Relaxed structures from a DFT study of rutile TiO2 with 2 Al for Ti and 1 O vacancy in 8 formula units; lowest arrangement found, (101) film at -2% biaxial strain

They can include metastable forms, forms that only their symmetry keeps from distorting, and reference structures, such as a clean host or a free molecule. Many lattices were held, and may come from another functional. Learned potentials proposed many of the starting structures, and made any amorphous part.

A crystal, started in the rutile structure (2 Al, 15 O and 6 Ti atoms), relaxed in PBEsol while clamped as a (101) film:
23
Lattice="4.5748 4.5244 0.1053 4.4262 -4.3902 0.0741 -4.6071 -0.0728 -6.016" pbc="T T T"
Ti -0.188 -0.169 -5.854
Ti -0.064 4.332 -5.864
O 1.227 -3.145 -5.768
O 3 -1.37 -5.784
Al 2.136 2.112 -4.636
O 0.925 3.52 -4.453
O 0.787 -0.934 -4.351
O -0.928 0.809 -4.37
O 3.566 0.945 -4.38
Al 2.162 -2.237 -4.312
O 1.279 -3.146 -2.963
Ti 0.279 0.275 -2.976
O 1.577 1.539 -2.973
O 3.084 -1.346 -2.926
Ti 4.407 -0.037 -2.885
O 3.58 -3.595 -1.463
Ti 2.083 -2.368 -1.523
O 0.865 -0.859 -1.53
O 5.407 -0.848 -1.405
O 3.626 0.923 -1.406
Ti 2.207 2.138 -1.144
O 3.115 -1.372 0.042
O 5.866 1.344 0.068

A crystal, started in the rutile structure (2 Al, 15 O and 6 Ti atoms), relaxed in r2SCAN+rVV10 while clamped as a (101) film:
23
Lattice="4.5537 4.5037 0.1067 4.4209 -4.3825 0.0732 -4.5971 -0.0703 -6.026" pbc="T T T"
Ti -0.187 -0.164 -5.865
Ti -0.076 4.319 -5.87
O 1.229 -3.138 -5.785
O 2.99 -1.376 -5.779
Al 2.125 2.103 -4.64
O 0.921 3.505 -4.456
O 0.779 -0.945 -4.359
O -0.94 0.798 -4.377
O 3.55 0.942 -4.385
Al 2.154 -2.24 -4.32
O 1.28 -3.138 -2.972
Ti 0.27 0.261 -2.985
O 1.564 1.526 -2.983
O 3.072 -1.351 -2.936
Ti 4.402 -0.038 -2.896
O 3.567 -3.6 -1.467
Ti 2.087 -2.358 -1.525
O 0.856 -0.866 -1.529
O 5.398 -0.85 -1.408
O 3.617 0.92 -1.41
Ti 2.204 2.135 -1.152
O 3.106 -1.375 0.037
O 5.848 1.333 0.081

A crystal, started in the rutile structure (2 Al, 15 O and 6 Ti atoms), relaxed in LDA while clamped as a (101) film:
23
Lattice="4.5258 4.474 0.101 4.3955 -4.3536 0.0729 -4.5723 -0.0684 -5.9706" pbc="T T T"
Ti -0.182 -0.159 -5.818
Ti -0.076 4.29 -5.827
O 1.213 -3.124 -5.723
O 2.968 -1.364 -5.738
Al 2.111 2.09 -4.601
O 0.908 3.481 -4.42
Al 2.14 -2.223 -4.281
O 0.772 -0.935 -4.321
O -0.933 0.797 -4.338
O 3.529 0.934 -4.347
Ti 0.266 0.265 -2.956
O 1.268 -3.122 -2.939
O 3.055 -1.34 -2.904
Ti 4.377 -0.03 -2.871
O 1.559 1.518 -2.95
Ti 2.082 -2.334 -1.509
O 0.853 -0.857 -1.52
O 3.549 -3.572 -1.45
O 5.361 -0.848 -1.398
O 3.592 0.911 -1.395
Ti 2.182 2.114 -1.142
O 3.085 -1.365 0.024
O 5.807 1.318 0.068
